Relaxed surfaces of PtFe2 (Fd-3m)

Miller indices refer to the conventional cell with roughly a = 6.8 Å. A slab's termination, or an adsorbate's site, needn't be the most stable one. Unless it was free, the lattice is the bulk crystal's, which may come from another functional.

A (100) slab (16 Fe and 8 Pt atoms, net moment 49.8 μB), relaxed in r2SCAN:
24
Lattice="4.7911 0 0 0 4.7911 0 0 0 27.7713" pbc="T T F"
Fe 1.104 2.396 7.355
Pt 1.099 0 8.167
Fe 3.496 1.222 8.571
Fe 3.496 3.569 8.571
Pt 1.096 2.396 9.785
Fe 2.328 0 10.474
Fe 4.661 0 10.475
Pt 3.493 2.396 11.358
Fe 1.099 1.187 12.189
Fe 1.099 3.604 12.189
Pt 3.494 0 13.049
Fe 2.295 2.396 13.887
Fe 4.691 2.396 13.885
Pt 1.098 0 14.723
Fe 3.494 1.187 15.582
Fe 3.494 3.604 15.582
Pt 1.098 2.396 16.413
Fe 2.265 0 17.296
Fe 4.723 0 17.297
Pt 3.492 2.396 17.986
Fe 1.1 1.222 19.201
Fe 1.1 3.569 19.201
Pt 3.495 0 19.604
Fe 3.5 2.396 20.416

A (100) slab (16 Fe and 8 Pt atoms, net moment 49 μB), relaxed in r2SCAN with the first 9 atoms held:
24
Lattice="4.7911 0 0 0 4.7911 0 0 0 26.9243" pbc="T T F"
Fe 0 0 11.345
Fe 2.396 0 11.345
Pt 3.593 2.396 12.192
Fe 1.198 1.198 13.039
Fe 1.198 3.593 13.039
Pt 3.593 0 13.886
Fe 0 2.396 14.733
Fe 2.396 2.396 14.733
Pt 1.198 0 15.58
Pt 3.593 0 7.429
Fe 0.025 2.396 7.843
Fe 2.371 2.396 7.843
Pt 1.198 0 8.829
Fe 3.593 1.212 9.655
Fe 3.593 3.579 9.655
Pt 1.198 2.396 10.517
Fe 3.593 1.188 16.432
Fe 3.593 3.603 16.432
Pt 1.198 2.396 17.265
Fe 2.4 0 18.16
Fe 4.787 0 18.16
Pt 3.593 2.396 18.881
Fe 1.198 1.229 19.784
Fe 1.198 3.562 19.784

A (110) slab (40 Fe and 20 Pt atoms, net moment 123.1 μB), relaxed in r2SCAN:
60
Lattice="6.7756 0 0 0 9.5822 0 0 0 26.1978" pbc="T T F"
Fe 2.151 5.995 7.24
Fe 4.627 8.368 7.224
Fe 6.763 2.39 8.22
Fe 0.002 7.182 8.171
Fe 0.016 9.549 8.244
Fe 6.769 4.814 8.265
Pt 4.323 1.096 8.479
Pt 2.451 3.693 8.494
Pt 4.34 6.013 8.467
Pt 2.44 8.351 8.456
Fe 1.772 1.236 9.291
Fe 5.011 3.559 9.319
Fe 1.631 6.011 9.524
Fe 5.143 8.361 9.502
Pt 5.98 1.204 10.714
Fe 3.389 2.396 10.685
Pt 0.794 3.596 10.736
Fe 3.391 4.794 10.723
Fe 3.388 7.183 10.739
Fe 3.383 9.577 10.703
Pt 5.947 5.984 10.782
Pt 0.825 8.383 10.761
Fe 1.67 1.205 11.833
Fe 5.091 3.594 11.876
Fe 5.081 8.386 11.918
Fe 1.709 5.979 11.96
Fe 0.004 0.003 13.083
Pt 4.233 1.203 13.065
Fe 6.772 2.398 13.081
Pt 2.547 3.593 13.099
Fe 6.772 4.788 13.117
Pt 4.233 5.984 13.133
Fe 0.004 7.184 13.115
Pt 2.54 8.384 13.099
Fe 1.709 1.208 14.238
Fe 5.091 3.593 14.322
Fe 5.081 8.383 14.28
Fe 1.67 5.982 14.365
Pt 5.947 1.203 15.416
Pt 0.825 8.386 15.437
Fe 3.388 0.003 15.459
Fe 3.391 2.393 15.475
Pt 0.794 3.591 15.462
Fe 3.389 4.79 15.513
Pt 5.98 5.982 15.484
Fe 3.383 7.192 15.495
Fe 1.631 1.176 16.674
Fe 5.143 8.408 16.696
Fe 5.011 3.628 16.879
Fe 1.772 5.951 16.907
Pt 4.34 1.173 17.731
Pt 2.451 3.494 17.704
Pt 4.323 6.091 17.718
Pt 2.44 8.418 17.741
Fe 6.769 2.373 17.933
Fe 0.002 0.004 18.027
Fe 6.763 4.797 17.978
Fe 0.016 7.22 17.954
Fe 2.151 1.192 18.958
Fe 4.627 8.401 18.974

A (311) slab (40 Fe and 20 Pt atoms, net moment 124.1 μB), relaxed in r2SCAN:
60
Lattice="4.7911 0 0 0 15.8903 0 0 0 24.4347" pbc="T T F"
Fe 3.593 3.354 7.293
Fe 2.406 1.355 8.018
Fe 4.781 1.355 8.018
Fe 3.593 5.644 7.955
Fe 1.198 12.975 8.087
Pt 3.593 14.722 8.128
Pt 1.198 7.018 8.154
Fe 0.009 9.543 8.187
Fe 2.387 9.543 8.187
Pt 1.198 3.903 8.318
Pt 3.593 11.912 8.56
Fe 1.198 15.431 9.022
Fe 3.593 7.673 9.172
Pt 3.593 3.295 9.86
Fe 1.198 1.762 10.043
Pt 1.198 11.16 10.021
Fe 2.406 5.788 10.123
Fe 4.781 5.788 10.123
Fe 3.593 9.763 10.243
Fe 0.019 13.68 10.184
Fe 2.376 13.68 10.184
Pt 3.593 0.403 10.417
Pt 1.198 8.364 10.581
Fe 1.198 3.975 11.105
Fe 3.593 11.914 11.263
Pt 1.198 15.516 11.908
Pt 3.593 7.575 12.016
Fe 2.397 2.163 12.115
Fe 4.79 2.163 12.115
Fe 1.198 6.139 12.217
Fe 3.593 14.085 12.217
Fe 2.397 10.116 12.32
Fe 4.79 10.116 12.32
Pt 3.593 4.704 12.418
Pt 1.198 12.653 12.527
Fe 3.593 0.365 13.172
Fe 1.198 8.304 13.329
Pt 1.198 3.915 13.854
Pt 3.593 11.876 14.018
Fe 3.593 2.515 14.192
Fe 2.406 6.491 14.312
Fe 4.781 6.491 14.312
Fe 0.019 14.489 14.251
Fe 2.376 14.489 14.251
Pt 1.198 1.119 14.414
Fe 1.198 10.517 14.391
Pt 3.593 8.983 14.575
Fe 3.593 4.606 15.263
Fe 1.198 12.738 15.413
Pt 3.593 0.367 15.875
Pt 1.198 8.376 16.116
Fe 0.009 2.736 16.247
Fe 2.387 2.736 16.247
Pt 1.198 5.261 16.28
Pt 3.593 13.447 16.307
Fe 1.198 15.194 16.348
Fe 2.406 10.924 16.416
Fe 4.781 10.924 16.416
Fe 3.593 6.634 16.479
Fe 3.593 8.925 17.141

A (111) slab (12 Fe and 6 Pt atoms, net moment 36.9 μB), relaxed in r2SCAN with the first 6 atoms held:
18
Lattice="4.7911 0 0 -2.3956 4.1492 0 0 0 24.4888" pbc="T T F"
Fe 0 1.383 11.022
Fe 2.396 1.383 11.022
Fe 1.198 3.458 11.022
Pt -1.198 3.458 12.489
Fe 3.593 0.692 12.978
Pt 1.198 2.075 13.467
Fe 1.198 0.685 7.155
Fe -0.006 2.77 7.155
Fe 2.402 2.77 7.155
Pt 3.593 0.692 8.431
Fe 1.198 2.075 9.065
Pt -1.198 3.458 9.566
Fe -1.198 2.096 14.954
Fe -2.377 4.139 14.954
Fe -0.018 4.139 14.954
Pt 1.198 2.075 16.338
Pt 3.593 0.692 17.083
Fe -1.198 3.458 17.155

A (210) slab (56 Fe and 28 Pt atoms, net moment 174.8 μB), relaxed in r2SCAN:
84
Lattice="8.2984 0 0 -2.7661 12.3706 0 0 0 24.8256" pbc="T T F"
Fe 7.453 0.142 7.213
Fe 6.034 6.084 7.236
Pt -0.063 4.699 7.815
Fe 5.904 10.628 7.845
Pt 2.809 10.849 7.785
Fe 5.499 1.357 7.889
Fe 2.762 4.761 7.915
Fe 0.06 7.342 7.873
Pt 5.441 3.944 8.4
Fe 2.21 8.262 8.433
Pt 0.098 9.99 8.413
Fe 3.313 2.194 8.465
Fe 7.608 2.213 8.486
Fe 6.247 8.29 8.518
Pt 1.363 0.374 9.004
Pt 4.202 6.567 9.048
Fe 1.239 12.353 9.174
Fe 1.368 3.132 9.35
Fe 4.194 9.276 9.289
Fe -1.389 6.224 9.42
Pt 1.437 5.962 9.817
Pt 4.214 12.061 9.814
Fe 3.437 4.026 10.091
Fe -2.041 10.154 10.107
Fe -0.72 4.002 10.197
Fe 2.1 10.19 10.152
Pt 5.516 2.109 10.533
Pt -0.007 8.297 10.619
Fe -0.019 1.841 10.837
Fe 5.528 4.942 10.946
Fe 2.785 8.06 10.892
Fe 0.009 11.118 10.875
Pt 2.764 1.555 11.24
Pt 5.535 7.737 11.325
Fe -2.067 12.054 11.612
Fe 2.071 12.077 11.604
Fe -0.69 5.864 11.723
Fe 3.466 5.893 11.661
Pt 1.387 4.036 12.025
Pt 4.147 10.188 12.031
Fe 6.91 0.604 12.392
Fe 4.149 3.711 12.413
Fe 1.388 6.819 12.434
Fe -1.383 9.896 12.413
Pt 6.911 3.386 12.8
Pt 1.385 9.605 12.794
Fe 0.69 1.558 13.103
Fe 4.832 1.53 13.165
Fe -0.699 7.739 13.214
Fe 3.461 7.716 13.221
Pt -0.002 12.056 13.501
Pt 5.534 5.867 13.585
Fe 2.771 2.48 13.88
Fe 2.747 11.733 13.933
Fe 0.019 5.582 13.988
Fe 5.523 8.675 13.95
Pt 5.54 11.496 14.207
Pt 2.783 5.313 14.293
Fe 0.72 3.42 14.629
Fe 4.861 3.397 14.734
Fe -0.725 9.639 14.719
Fe 3.432 9.603 14.674
Pt 6.861 1.46 15.008
Pt 1.319 7.732 15.011
Fe 1.389 1.198 15.405
Fe 6.93 4.29 15.476
Fe 1.339 10.517 15.536
Fe 4.294 7.44 15.651
Pt 4.097 0.856 15.777
Pt -1.363 7.048 15.821
Fe 0.691 5.209 16.34
Fe -0.715 11.503 16.308
Pt 2.857 3.478 16.426
Fe 4.986 5.229 16.361
Pt 5.434 9.803 16.413
Fe 3.322 11.531 16.393
Fe 5.536 2.661 16.91
Fe 2.799 6.065 16.936
Fe 8.238 0.08 16.953
Pt 0.063 2.723 17.011
Pt 2.723 8.943 17.041
Fe -0.372 9.165 16.981
Fe 2.265 1.338 17.589
Fe 0.845 7.28 17.612

A (211) slab (32 Fe and 16 Pt atoms, net moment 99.9 μB), relaxed in r2SCAN:
48
Lattice="4.7911 0 0 0 11.7358 0 0 0 25.2846" pbc="T T F"
Fe 0.384 2.247 7.39
Fe 3.596 0.098 7.74
Fe 1.283 5.612 7.746
Pt 3.682 4.482 8.028
Pt 3.561 7.321 8.101
Fe 0.003 9.746 8.325
Fe 2.45 9.771 8.506
Pt 1.192 0.38 8.977
Fe 3.438 2.042 8.977
Fe 1.173 7.784 9.084
Pt 1.219 3.457 9.357
Fe 2.36 5.88 9.938
Fe 4.786 5.893 9.941
Fe 1.135 9.721 10.513
Pt 3.554 11.282 10.49
Fe 3.583 3.929 10.615
Pt 3.561 8.362 10.685
Fe 2.376 1.93 11.214
Fe 4.76 1.918 11.16
Fe 1.161 11.706 11.849
Pt 1.171 4.43 12.012
Fe 3.553 5.896 12.03
Pt 1.163 7.344 12.021
Fe 2.352 9.773 12.635
Fe 4.748 9.787 12.649
Pt 3.558 0.48 13.264
Fe 1.158 1.928 13.255
Pt 3.567 3.394 13.272
Fe 3.557 7.853 13.436
Fe 2.364 5.906 14.124
Fe 4.771 5.894 14.071
Pt 1.165 11.198 14.599
Fe 1.187 3.895 14.67
Pt 1.158 8.278 14.794
Fe 3.531 9.838 14.772
Fe 2.391 1.931 15.343
Fe 4.756 1.944 15.347
Pt 3.614 4.367 15.928
Fe 3.569 0.04 16.201
Fe 1.043 5.782 16.307
Pt 3.587 7.444 16.307
Fe 0.054 9.789 16.779
Fe 2.398 9.813 16.959
Pt 1.165 0.502 17.183
Pt 1.287 3.342 17.257
Fe 3.678 2.212 17.538
Fe 1.2 7.726 17.545
Fe 2.78 5.577 17.894
